Relaxed structures from a DFT study of these cases:
- MoCl5 adsorbed on a full inhibitor layer of methanesulfonic acid (bound by MeSO3H → CH3SO3* + ½ H2; 5.9 per nm²) on bare Mo(110)
- the reaction [CH3O3S]* + MoCl5 → Cl* + [CH3O3S]MoCl4* at a full inhibitor layer of methanesulfonic acid (bound by MeSO3H → CH3SO3* + ½ H2; 5.9 per nm²) on bare Mo(110)
- the reaction MoCl5 → MoCl4* + Cl* at a full inhibitor layer of methanesulfonic acid (bound by MeSO3H → CH3SO3* + ½ H2; 5.9 per nm²) on bare Mo(110)
- MoCl5 adsorbed on a full inhibitor layer of methanesulfonic acid (bound by MeSO3H → CH3SO3* + ½ H2; 5.9 per nm²), less one molecule per cell, on bare Mo(110)
- the reaction [CH3O3S]* + MoCl5 → Cl* + [CH3O3S]MoCl4* at a full inhibitor layer of methanesulfonic acid (bound by MeSO3H → CH3SO3* + ½ H2; 5.9 per nm²), less one molecule per cell, on bare Mo(110)
- the reaction MoCl5 → MoCl4* + Cl* at a full inhibitor layer of methanesulfonic acid (bound by MeSO3H → CH3SO3* + ½ H2; 5.9 per nm²), less one molecule per cell, on bare Mo(110)

They can include metastable forms and reference structures, such as a clean host or a free molecule. Learned potentials proposed many of the starting structures, and made any amorphous part.

A slab (C9Cl5H27Mo89O27S9, net moment 1.9 μB), relaxed in r2SCAN+rVV10 with the first 44 atoms held:
166
Lattice="12.9631 0 0 -6.1003 11.8623 0 0 0 30" pbc="T T F"
Mo 6.482 0 6
Mo 9.15 0.539 6
Mo 11.819 1.078 6
Mo 1.525 1.618 6
Mo 4.194 2.157 6
Mo 6.863 2.696 6
Mo 9.532 3.235 6
Mo -0.762 3.774 6
Mo 1.906 4.314 6
Mo 4.575 4.853 6
Mo 7.244 5.392 6
Mo -3.05 5.931 6
Mo -0.381 6.47 6
Mo 2.288 7.01 6
Mo 4.957 7.549 6
Mo 7.625 8.088 6
Mo -2.669 8.627 6
Mo 0 9.166 6
Mo 2.669 9.706 6
Mo 5.338 10.245 6
Mo -4.957 10.784 6
Mo -2.288 11.323 6
Mo 0 0 8.223
Mo 2.669 0.539 8.223
Mo 5.338 1.078 8.223
Mo 8.007 1.618 8.223
Mo 10.676 2.157 8.223
Mo 0.381 2.696 8.223
Mo 3.05 3.235 8.223
Mo 5.719 3.774 8.223
Mo 8.388 4.314 8.223
Mo -1.906 4.853 8.223
Mo 0.763 5.392 8.223
Mo 3.431 5.931 8.223
Mo 6.1 6.47 8.223
Mo 8.769 7.01 8.223
Mo -1.525 7.549 8.223
Mo 1.144 8.088 8.223
Mo 3.813 8.627 8.223
Mo 6.482 9.166 8.223
Mo -3.813 9.706 8.223
Mo -1.144 10.245 8.223
Mo 1.525 10.784 8.223
Mo 4.194 11.323 8.223
Mo 9.15 0.526 10.441
Mo 1.543 1.622 10.443
Mo 4.198 2.173 10.436
Mo 9.538 3.226 10.449
Mo 4.554 4.834 10.439
Mo 7.238 5.394 10.437
Mo -3.028 5.943 10.443
Mo 4.948 7.55 10.448
Mo -2.664 8.614 10.425
Mo 5.336 10.26 10.442
Mo -2.281 11.323 10.439
Mo 6.487 0.001 10.461
Mo 11.802 1.063 10.46
Mo 6.859 2.695 10.459
Mo -0.762 3.778 10.464
Mo 1.906 4.321 10.462
Mo -0.371 6.466 10.472
Mo 2.282 7.012 10.471
Mo 7.622 8.092 10.451
Mo -0.005 9.152 10.453
Mo 2.681 9.724 10.462
Mo -4.964 10.786 10.46
Mo 0.451 2.649 12.543
Mo 8.406 4.391 12.548
Mo 2.742 0.575 12.571
Mo 5.362 1.067 12.616
Mo 8.001 1.655 12.617
Mo 10.626 2.145 12.576
Mo 5.72 3.735 12.641
Mo -1.881 4.83 12.605
Mo 0.732 5.387 12.638
Mo 3.371 5.923 12.619
Mo 6.037 6.425 12.569
Mo 8.752 7.059 12.592
Mo 1.14 8.052 12.626
Mo 3.853 8.701 12.585
Mo 6.483 9.149 12.622
Mo -3.834 9.724 12.589
Mo -1.18 10.191 12.575
Mo 1.517 10.83 12.618
Mo 6.866 11.808 12.64
Mo -1.555 7.545 12.739
Mo 3.061 3.26 12.766
Mo 4.2 11.382 12.801
O 10.831 3.255 14.505
O -0.465 4.963 14.616
O 2.71 0.452 14.729
O 7.953 1.977 14.748
O 0.216 2.606 14.739
O 8.342 4.382 14.718
O 3.285 6.222 14.741
O 8.452 7.218 14.678
O -3.925 9.953 14.694
O 1.202 10.979 14.745
O 5.499 0.811 14.775
O 3.118 3.278 14.809
O 6.062 3.566 14.807
O 6.136 6.474 14.772
O -1.596 7.514 14.76
O 1.447 7.864 14.813
O 3.773 8.596 14.755
O 6.597 8.854 14.788
O -1.124 10.297 14.762
O 4.181 11.424 14.84
O -5.721 11.639 14.812
S -0.803 3.593 15.121
S 7.465 3.3 15.203
S 7.098 7.516 15.187
S 2.839 7.553 15.219
S -4.334 11.285 15.2
S -0.161 11.323 15.2
S 2.701 3.542 16.249
S -1.995 7.318 16.221
O 1.731 4.618 16.326
S 3.931 11.591 16.339
O -2.689 6.062 16.379
H 4.608 4.914 16.46
O 9.866 1.127 16.663
H 0.097 6.326 16.665
O -2.642 8.496 16.741
H 5.719 10.111 16.658
C -1.035 3.549 16.842
O 2.895 10.699 16.798
O 2.309 2.318 16.901
C 7.574 3.286 16.946
C 7.254 7.49 16.911
H 0.107 8.094 16.909
C -4.21 11.179 16.937
H 6.177 11.82 16.923
H 11.459 2.581 17.034
C 4.172 4.102 17.036
C 2.921 7.517 16.959
C -0.14 11.348 16.951
H 4.854 3.26 17.091
H -1.712 4.37 17.081
C -0.453 7.176 17.063
H -3.219 10.775 17.139
C 5.425 11.06 17.1
H 8.626 3.144 17.187
H 7.543 6.479 17.193
H 3.95 7.287 17.23
H 8.071 8.164 17.173
H 5.093 0.055 17.282
H 1.757 0.315 17.347
H 6.996 2.442 17.317
H -0.058 3.652 17.307
H 2.259 6.727 17.308
H 2.655 8.51 17.318
H -0.193 10.32 17.304
H -4.953 10.476 17.305
H 0.804 11.797 17.259
H 7.186 4.22 17.352
H 6.308 7.779 17.366
H 3.897 4.424 18.04
H -0.697 7.039 18.117
H 5.217 10.948 18.164
Cl 9.026 6.551 19.546
Cl 5.101 8.262 19.539
Cl 6.11 5.199 19.807
Cl 7.965 9.515 20.303
Mo 7.049 7.336 20.385
Cl 6.941 7.085 22.584

A slab (C9Cl5H27Mo89O27S9, net moment 2 μB), relaxed in r2SCAN+rVV10 with the first 44 atoms held:
166
Lattice="12.9631 0 0 -6.1003 11.8623 0 0 0 30" pbc="T T F"
Mo 6.482 0 6
Mo 9.15 0.539 6
Mo 11.819 1.078 6
Mo 1.525 1.618 6
Mo 4.194 2.157 6
Mo 6.863 2.696 6
Mo 9.532 3.235 6
Mo -0.762 3.774 6
Mo 1.906 4.314 6
Mo 4.575 4.853 6
Mo 7.244 5.392 6
Mo -3.05 5.931 6
Mo -0.381 6.47 6
Mo 2.288 7.01 6
Mo 4.957 7.549 6
Mo 7.625 8.088 6
Mo -2.669 8.627 6
Mo 0 9.166 6
Mo 2.669 9.706 6
Mo 5.338 10.245 6
Mo -4.957 10.784 6
Mo -2.288 11.323 6
Mo 0 0 8.223
Mo 2.669 0.539 8.223
Mo 5.338 1.078 8.223
Mo 8.007 1.618 8.223
Mo 10.676 2.157 8.223
Mo 0.381 2.696 8.223
Mo 3.05 3.235 8.223
Mo 5.719 3.774 8.223
Mo 8.388 4.314 8.223
Mo -1.906 4.853 8.223
Mo 0.763 5.392 8.223
Mo 3.431 5.931 8.223
Mo 6.1 6.47 8.223
Mo 8.769 7.01 8.223
Mo -1.525 7.549 8.223
Mo 1.144 8.088 8.223
Mo 3.813 8.627 8.223
Mo 6.482 9.166 8.223
Mo -3.813 9.706 8.223
Mo -1.144 10.245 8.223
Mo 1.525 10.784 8.223
Mo 4.194 11.323 8.223
Mo 9.161 0.542 10.445
Mo 1.537 1.628 10.448
Mo 4.194 2.172 10.435
Mo 4.552 4.837 10.44
Mo 7.241 5.394 10.445
Mo -3.038 5.947 10.428
Mo 4.954 7.544 10.443
Mo -2.666 8.61 10.433
Mo 2.675 9.713 10.438
Mo 5.341 10.258 10.43
Mo -2.281 11.321 10.439
Mo 6.49 -0.001 10.457
Mo 11.813 1.08 10.461
Mo 6.861 2.697 10.457
Mo 9.539 3.235 10.45
Mo -0.763 3.769 10.473
Mo 1.906 4.31 10.465
Mo -0.382 6.466 10.46
Mo 2.28 7.005 10.467
Mo 7.623 8.093 10.453
Mo -0.013 9.146 10.456
Mo -4.957 10.789 10.454
Mo 2.735 0.589 12.574
Mo 5.368 1.039 12.603
Mo 7.984 1.677 12.605
Mo 0.368 2.692 12.602
Mo 5.699 3.754 12.614
Mo 8.421 4.384 12.581
Mo -1.896 4.835 12.602
Mo 0.778 5.4 12.648
Mo 3.379 5.937 12.631
Mo 6.046 6.428 12.585
Mo 8.753 7.056 12.606
Mo 1.13 8.061 12.608
Mo 3.86 8.681 12.56
Mo 6.49 9.149 12.61
Mo -3.822 9.721 12.592
Mo -1.184 10.175 12.582
Mo 1.546 10.815 12.599
Mo -6.07 11.822 12.619
Mo 10.644 2.108 12.681
Mo 4.208 11.327 12.677
Mo 3.072 3.234 12.774
Mo -1.552 7.527 12.781
O 2.707 0.459 14.733
O 5.534 0.74 14.7
O 7.768 2.014 14.715
O 0.094 2.839 14.74
O -1.728 4.515 14.701
O 8.458 7.235 14.704
O 3.789 8.636 14.707
O -3.933 9.969 14.698
O 1.282 10.946 14.745
O 3.128 3.241 14.833
O 5.969 3.691 14.756
O 8.312 4.371 14.764
O 3.209 6.275 14.785
O 6.139 6.514 14.809
O -1.64 7.493 14.823
O 1.435 7.991 14.769
O 6.607 8.889 14.772
O -1.041 10.24 14.77
O 4.343 11.343 14.792
O -5.726 11.657 14.764
O 10.493 1.885 14.86
O 0.593 5.207 14.883
S 7.343 3.343 15.19
S -0.39 4.153 15.223
S 2.813 7.643 15.189
S 7.104 7.561 15.209
S -4.351 11.298 15.194
S -0.093 11.29 15.188
S 10.3 0.662 15.702
S 3.222 2.932 16.32
S -1.978 7.527 16.314
O 9.099 0.653 16.484
H -0.451 1.042 16.464
H 4.431 4.933 16.605
O 4.332 2.075 16.653
O -2.644 6.313 16.715
H 0.13 8.439 16.75
O -2.619 8.756 16.705
O 1.935 2.495 16.819
H 0.167 6.672 16.761
C 11.612 0.604 16.88
C 7.314 3.287 16.934
H 2.682 5.119 16.911
C 7.27 7.611 16.938
C 2.883 7.759 16.921
C -4.304 11.244 16.933
C -0.051 11.396 16.93
C -0.599 4.039 16.951
H -1.28 3.205 17.101
C 3.551 4.49 17.068
C -0.39 7.547 17.081
H 8.113 8.272 17.146
H 5.144 0.053 17.241
H 6.947 0.099 17.179
H 6.473 2.65 17.209
H 3.892 7.483 17.222
H 2.682 8.799 17.177
H -3.348 10.796 17.196
H 5.651 11.422 17.157
H 1.708 0.407 17.288
H 8.265 2.878 17.268
H 7.16 4.301 17.296
H -1.087 4.953 17.278
H 7.524 6.61 17.278
H 0.007 10.393 17.345
H -5.12 10.616 17.29
H 0.365 3.831 17.406
H 2.163 7.107 17.402
H 6.354 7.977 17.394
H 11.255 1.137 17.759
H 3.707 4.303 18.129
H -0.545 7.556 18.159
Cl 3.305 10.577 18.906
Cl 5.062 6.848 19.492
Cl 6.394 9.846 19.546
Mo 4.254 8.904 20.149
Cl 2.098 7.913 20.323
Cl 4.468 9.361 22.317

A slab (C9H27Mo88O27S9), relaxed in r2SCAN+rVV10 with the first 44 atoms held:
160
Lattice="12.9631 0 0 -6.1003 11.8623 0 0 0 25" pbc="T T F"
Mo 6.482 0 6
Mo 9.15 0.539 6
Mo 11.819 1.078 6
Mo 1.525 1.618 6
Mo 4.194 2.157 6
Mo 6.863 2.696 6
Mo 9.532 3.235 6
Mo -0.762 3.774 6
Mo 1.906 4.314 6
Mo 4.575 4.853 6
Mo 7.244 5.392 6
Mo -3.05 5.931 6
Mo -0.381 6.47 6
Mo 2.288 7.01 6
Mo 4.957 7.549 6
Mo 7.625 8.088 6
Mo -2.669 8.627 6
Mo 0 9.166 6
Mo 2.669 9.706 6
Mo 5.338 10.245 6
Mo -4.957 10.784 6
Mo -2.288 11.323 6
Mo 0 0 8.223
Mo 2.669 0.539 8.223
Mo 5.338 1.078 8.223
Mo 8.007 1.618 8.223
Mo 10.676 2.157 8.223
Mo 0.381 2.696 8.223
Mo 3.05 3.235 8.223
Mo 5.719 3.774 8.223
Mo 8.388 4.314 8.223
Mo -1.906 4.853 8.223
Mo 0.763 5.392 8.223
Mo 3.431 5.931 8.223
Mo 6.1 6.47 8.223
Mo 8.769 7.01 8.223
Mo -1.525 7.549 8.223
Mo 1.144 8.088 8.223
Mo 3.813 8.627 8.223
Mo 6.482 9.166 8.223
Mo -3.813 9.706 8.223
Mo -1.144 10.245 8.223
Mo 1.525 10.784 8.223
Mo 4.194 11.323 8.223
Mo 9.161 0.541 10.445
Mo 1.535 1.628 10.447
Mo 4.193 2.175 10.439
Mo 4.551 4.84 10.443
Mo 7.24 5.393 10.446
Mo -3.041 5.945 10.429
Mo 4.954 7.543 10.445
Mo -2.664 8.608 10.44
Mo 2.675 9.713 10.44
Mo 5.342 10.257 10.435
Mo -2.281 11.32 10.436
Mo 6.489 -0.001 10.456
Mo 11.813 1.08 10.463
Mo 6.861 2.698 10.455
Mo 9.54 3.235 10.454
Mo -0.761 3.771 10.473
Mo 1.907 4.312 10.472
Mo -0.383 6.467 10.467
Mo 2.279 7.005 10.47
Mo 7.622 8.093 10.453
Mo -0.009 9.147 10.457
Mo -4.956 10.788 10.454
Mo 2.733 0.588 12.565
Mo 5.367 1.043 12.595
Mo 7.986 1.672 12.602
Mo 0.368 2.693 12.604
Mo 5.699 3.752 12.619
Mo 8.421 4.378 12.581
Mo -1.894 4.84 12.602
Mo 3.377 5.939 12.638
Mo 6.045 6.426 12.582
Mo 8.751 7.05 12.605
Mo 1.129 8.066 12.615
Mo 3.863 8.682 12.556
Mo 6.493 9.149 12.61
Mo -3.82 9.715 12.585
Mo -1.181 10.177 12.579
Mo 1.545 10.816 12.597
Mo -6.068 11.823 12.617
Mo 10.641 2.11 12.669
Mo 0.779 5.405 12.654
Mo 4.209 11.331 12.674
Mo 3.072 3.237 12.754
Mo -1.555 7.529 12.76
O 2.722 0.462 14.735
O 5.52 0.754 14.708
O 7.777 1.985 14.737
O -1.734 4.525 14.711
O 8.46 7.22 14.732
O 3.815 8.657 14.724
O -3.91 9.957 14.712
O 0.086 2.84 14.759
O 5.974 3.668 14.775
O 8.318 4.35 14.778
O 3.216 6.296 14.834
O 6.13 6.503 14.831
O 1.451 8.022 14.815
O 6.613 8.884 14.813
O -1.045 10.245 14.783
O 1.28 10.965 14.764
O 4.337 11.349 14.823
O -5.71 11.641 14.783
O 10.462 1.897 14.915
O 3.123 3.218 14.876
O 0.592 5.21 14.912
O -1.689 7.506 14.867
S 7.351 3.319 15.19
S -0.398 4.157 15.226
S 7.102 7.546 15.206
S 2.833 7.672 15.194
S -4.327 11.292 15.179
S -0.101 11.304 15.18
S 10.316 0.664 15.727
S 3.221 2.934 16.343
S -1.993 7.53 16.339
H -0.407 1.089 16.422
O 9.165 0.615 16.593
H 4.448 4.933 16.577
O 4.325 2.079 16.718
H 0.173 6.682 16.729
H 0.122 8.448 16.742
O -2.648 6.32 16.787
O -2.624 8.753 16.787
C 11.685 0.613 16.857
O 1.941 2.521 16.892
C 7.329 3.261 16.938
H 2.707 5.141 16.906
C 2.93 7.824 16.947
C -4.252 11.254 16.924
C -0.069 11.416 16.928
C -0.623 4.036 16.955
C 7.264 7.566 16.952
H -1.335 3.226 17.088
C 3.573 4.508 17.067
C -0.383 7.548 17.077
H 5.775 11.425 17.064
H 5.138 0.1 17.227
H 6.94 0.101 17.178
H 6.473 2.645 17.216
H 3.931 7.516 17.24
H 8.097 8.234 17.176
H 2.767 8.879 17.17
H -3.277 10.84 17.172
H 1.728 0.416 17.274
H 8.273 2.83 17.263
H 7.204 4.279 17.299
H -1.088 4.962 17.285
H 7.538 6.561 17.265
H -0.05 10.41 17.337
H -5.035 10.588 17.28
H 0.333 3.794 17.41
H 2.181 7.202 17.427
H 6.327 7.899 17.393
H 11.353 1.116 17.763
H 3.744 4.331 18.129
H -0.524 7.539 18.158

A slab (C9H27Mo88O27S9), relaxed in r2SCAN+rVV10 with the first 44 atoms held:
160
Lattice="12.9631 0 0 -6.1003 11.8623 0 0 0 25" pbc="T T F"
Mo 6.482 0 6
Mo 9.15 0.539 6
Mo 11.819 1.078 6
Mo 1.525 1.618 6
Mo 4.194 2.157 6
Mo 6.863 2.696 6
Mo 9.532 3.235 6
Mo -0.762 3.774 6
Mo 1.906 4.314 6
Mo 4.575 4.853 6
Mo 7.244 5.392 6
Mo -3.05 5.931 6
Mo -0.381 6.47 6
Mo 2.288 7.01 6
Mo 4.957 7.549 6
Mo 7.625 8.088 6
Mo -2.669 8.627 6
Mo 0 9.166 6
Mo 2.669 9.706 6
Mo 5.338 10.245 6
Mo -4.957 10.784 6
Mo -2.288 11.323 6
Mo 0 0 8.223
Mo 2.669 0.539 8.223
Mo 5.338 1.078 8.223
Mo 8.007 1.618 8.223
Mo 10.676 2.157 8.223
Mo 0.381 2.696 8.223
Mo 3.05 3.235 8.223
Mo 5.719 3.774 8.223
Mo 8.388 4.314 8.223
Mo -1.906 4.853 8.223
Mo 0.763 5.392 8.223
Mo 3.431 5.931 8.223
Mo 6.1 6.47 8.223
Mo 8.769 7.01 8.223
Mo -1.525 7.549 8.223
Mo 1.144 8.088 8.223
Mo 3.813 8.627 8.223
Mo 6.482 9.166 8.223
Mo -3.813 9.706 8.223
Mo -1.144 10.245 8.223
Mo 1.525 10.784 8.223
Mo 4.194 11.323 8.223
Mo 9.153 0.527 10.449
Mo 1.533 1.625 10.449
Mo 4.194 2.172 10.438
Mo 9.533 3.236 10.445
Mo 4.563 4.836 10.437
Mo 7.242 5.395 10.446
Mo -3.032 5.95 10.43
Mo -2.662 8.611 10.437
Mo 5.337 10.255 10.447
Mo -2.286 11.321 10.444
Mo 6.483 -0.001 10.461
Mo 11.807 1.062 10.462
Mo 6.86 2.695 10.46
Mo -0.771 3.762 10.451
Mo 1.905 4.314 10.46
Mo -0.373 6.469 10.461
Mo 2.293 7.022 10.457
Mo 4.955 7.55 10.452
Mo 7.625 8.092 10.456
Mo -0.008 9.15 10.459
Mo 2.679 9.72 10.461
Mo -4.965 10.785 10.462
Mo 0.766 5.392 12.549
Mo 2.729 0.588 12.572
Mo 5.355 1.065 12.615
Mo 7.99 1.647 12.606
Mo 10.623 2.124 12.595
Mo 0.396 2.695 12.592
Mo 5.723 3.734 12.633
Mo 8.44 4.374 12.565
Mo -1.847 4.854 12.598
Mo 3.399 5.923 12.604
Mo 6.056 6.418 12.578
Mo 8.762 7.051 12.604
Mo 1.145 8.05 12.626
Mo 3.863 8.688 12.589
Mo 6.488 9.146 12.629
Mo -3.84 9.725 12.594
Mo -1.193 10.182 12.583
Mo 1.513 10.819 12.614
Mo 6.854 11.818 12.634
Mo 3.044 3.259 12.739
Mo -1.546 7.536 12.775
Mo 4.175 11.344 12.787
O 2.697 0.471 14.744
O 7.915 1.928 14.749
O -1.399 4.651 14.729
O 3.295 6.176 14.731
O 8.466 7.213 14.721
O -3.944 9.968 14.717
O 5.477 0.803 14.791
O 10.716 2.365 14.752
O 0.149 2.739 14.757
O 3.012 3.26 14.821
O 6.073 3.578 14.816
O 8.396 4.32 14.757
O 6.15 6.462 14.829
O -1.687 7.452 14.845
O 1.469 7.84 14.829
O 3.808 8.543 14.77
O 6.604 8.848 14.824
O -1.124 10.283 14.776
O 1.2 10.985 14.75
O -5.742 11.665 14.821
O 4.029 11.399 14.882
S -1.165 3.263 15.192
S 7.469 3.262 15.191
S 2.859 7.509 15.21
S 7.11 7.513 15.21
S -4.354 11.306 15.194
S -0.166 11.317 15.198
S 2.571 3.562 16.224
O 1.618 4.655 16.289
S -2.001 7.363 16.325
H 4.516 4.9 16.409
S 3.776 11.418 16.368
H 0.049 6.248 16.64
H 5.723 10.135 16.584
O -2.781 6.195 16.665
H 12.128 0.007 16.843
H 0.191 8.015 16.834
O -2.521 8.616 16.836
O 2.888 10.359 16.797
O 9.517 0.868 16.861
O 2.168 2.372 16.941
C 7.545 3.225 16.941
C -1.198 3.312 16.939
C -4.247 11.216 16.936
H 4.732 3.241 17.026
C 4.07 4.102 16.999
C 2.94 7.409 16.955
C 7.279 7.522 16.954
C -0.117 11.332 16.95
C -0.413 7.14 17.058
H -3.274 10.776 17.15
C 5.356 11.043 17.059
H 6.886 0.007 17.241
H 8.565 2.956 17.204
H -1.962 4.045 17.202
H 3.981 7.203 17.197
H 8.091 8.213 17.184
H 1.745 0.363 17.325
H 11.506 2.315 17.288
H 6.86 2.456 17.293
H -0.211 3.631 17.268
H 7.261 4.206 17.314
H 7.594 6.524 17.252
H 2.306 6.575 17.251
H -0.063 10.301 17.291
H -5.03 10.547 17.284
H -1.028 11.815 17.3
H 6.333 7.816 17.405
H 2.636 8.371 17.357
H 3.813 4.423 18.008
H -0.575 7.035 18.13
H 5.213 10.917 18.131

A slab (C9Cl5H27Mo89O27S9, net moment 2.2 μB), relaxed in r2SCAN+rVV10 with the first 44 atoms held:
166
Lattice="12.9631 0 0 -6.1003 11.8623 0 0 0 30" pbc="T T F"
Mo 6.482 0 6
Mo 9.15 0.539 6
Mo 11.819 1.078 6
Mo 1.525 1.618 6
Mo 4.194 2.157 6
Mo 6.863 2.696 6
Mo 9.532 3.235 6
Mo -0.762 3.774 6
Mo 1.906 4.314 6
Mo 4.575 4.853 6
Mo 7.244 5.392 6
Mo -3.05 5.931 6
Mo -0.381 6.47 6
Mo 2.288 7.01 6
Mo 4.957 7.549 6
Mo 7.625 8.088 6
Mo -2.669 8.627 6
Mo 0 9.166 6
Mo 2.669 9.706 6
Mo 5.338 10.245 6
Mo -4.957 10.784 6
Mo -2.288 11.323 6
Mo 0 0 8.223
Mo 2.669 0.539 8.223
Mo 5.338 1.078 8.223
Mo 8.007 1.618 8.223
Mo 10.676 2.157 8.223
Mo 0.381 2.696 8.223
Mo 3.05 3.235 8.223
Mo 5.719 3.774 8.223
Mo 8.388 4.314 8.223
Mo -1.906 4.853 8.223
Mo 0.763 5.392 8.223
Mo 3.431 5.931 8.223
Mo 6.1 6.47 8.223
Mo 8.769 7.01 8.223
Mo -1.525 7.549 8.223
Mo 1.144 8.088 8.223
Mo 3.813 8.627 8.223
Mo 6.482 9.166 8.223
Mo -3.813 9.706 8.223
Mo -1.144 10.245 8.223
Mo 1.525 10.784 8.223
Mo 4.194 11.323 8.223
Mo 9.148 0.521 10.439
Mo 9.533 3.228 10.442
Mo -3.04 5.945 10.434
Mo -0.374 6.461 10.449
Mo 2.278 7.016 10.435
Mo 7.64 8.096 10.427
Mo -2.67 8.624 10.445
Mo -0.015 9.168 10.43
Mo 2.682 9.716 10.446
Mo 5.331 10.258 10.43
Mo -2.294 11.339 10.436
Mo 6.472 0.003 10.458
Mo 11.808 1.059 10.459
Mo 1.533 1.612 10.465
Mo 4.186 2.169 10.493
Mo 6.852 2.687 10.47
Mo -0.754 3.768 10.456
Mo 1.906 4.308 10.478
Mo 4.574 4.841 10.486
Mo 7.237 5.381 10.478
Mo 4.958 7.537 10.46
Mo -4.952 10.789 10.454
Mo 1.077 8.136 12.536
Mo 5.334 1.058 12.648
Mo 7.999 1.601 12.585
Mo 10.641 2.089 12.585
Mo 0.401 2.713 12.597
Mo 8.498 4.311 12.592
Mo -1.84 4.843 12.573
Mo 0.817 5.396 12.62
Mo 3.336 5.931 12.583
Mo 6.22 6.504 12.58
Mo 8.779 7.019 12.59
Mo 3.835 8.658 12.587
Mo 6.44 9.18 12.554
Mo -3.797 9.701 12.589
Mo -1.23 10.2 12.561
Mo 1.495 10.821 12.609
Mo 6.836 11.823 12.642
Mo 2.632 0.537 12.672
Mo 3.039 3.188 12.721
Mo -1.501 7.509 12.705
Mo 5.766 3.674 12.767
Mo 4.156 11.306 12.778
Cl 4.994 5.542 14.36
O 7.515 6.7 14.539
O -3.974 8.531 14.493
O 8.101 1.691 14.714
O 10.753 2.349 14.728
O -1.409 4.663 14.668
O 2.232 6.101 14.693
O -1.481 7.418 14.742
O 3.587 8.178 14.693
O 6.577 8.951 14.719
O -1.196 10.21 14.703
O 1.125 10.941 14.715
O 2.36 0.682 14.85
O 5.399 0.718 14.831
O 0.166 2.814 14.773
O 8.535 4.099 14.764
O 1.146 8.249 14.806
O -6.062 11.86 14.767
O 3.31 3.409 14.944
O 4.08 11.196 14.852
O 6.267 3.27 15.01
S 7.699 8.075 15.104
S -1.174 3.29 15.182
S 2.355 7.51 15.182
S -0.241 11.219 15.192
S 7.688 3.001 15.274
S -4.825 11.849 15.601
O -4.412 10.555 16.061
S -1.924 7.271 16.188
O -2.928 6.233 16.29
S 3.074 3.552 16.385
S 3.96 11.208 16.363
H 0.035 5.941 16.46
H 4.898 9.07 16.499
H 3.49 1.255 16.613
O 1.698 3.711 16.745
H 6.131 10.325 16.699
C 7.724 7.94 16.832
O -2.248 8.541 16.783
O 2.674 10.728 16.809
O 10.463 0.627 16.903
H 0.891 1.932 16.906
C -1.314 3.429 16.919
C 2.613 7.495 16.912
C -0.244 11.085 16.932
H 4.887 2.272 17.009
C 7.977 2.862 16.989
O 3.912 4.672 16.976
C -0.484 6.708 17.032
H 3.673 7.263 17.02
C 5.122 10.026 16.96
C 0.843 0.863 17.062
C 3.815 2.143 17.142
H 8.923 2.329 17.095
H 10.812 4.111 17.073
H 8.38 7.108 17.07
H 6.7 7.708 17.12
H 0.138 7.581 17.184
H 8.088 8.873 17.244
H 0.103 10.083 17.168
H -0.175 0.549 17.296
H 11.443 2.438 17.312
H -0.391 3.848 17.314
H 2.428 8.509 17.273
H -1.273 11.209 17.262
H 0.443 11.82 17.343
H 7.168 2.277 17.424
H 7.978 3.859 17.424
H 2.003 6.744 17.405
H 1.526 0.544 17.846
H -0.801 6.322 17.999
H 4.983 9.986 18.04
H 3.544 2.14 18.197
Cl 6.407 5.487 18.373
Mo 4.112 5.253 18.972
Cl 1.778 5.111 19.413
Cl 4.164 7.322 19.934
Cl 4.602 3.582 20.404
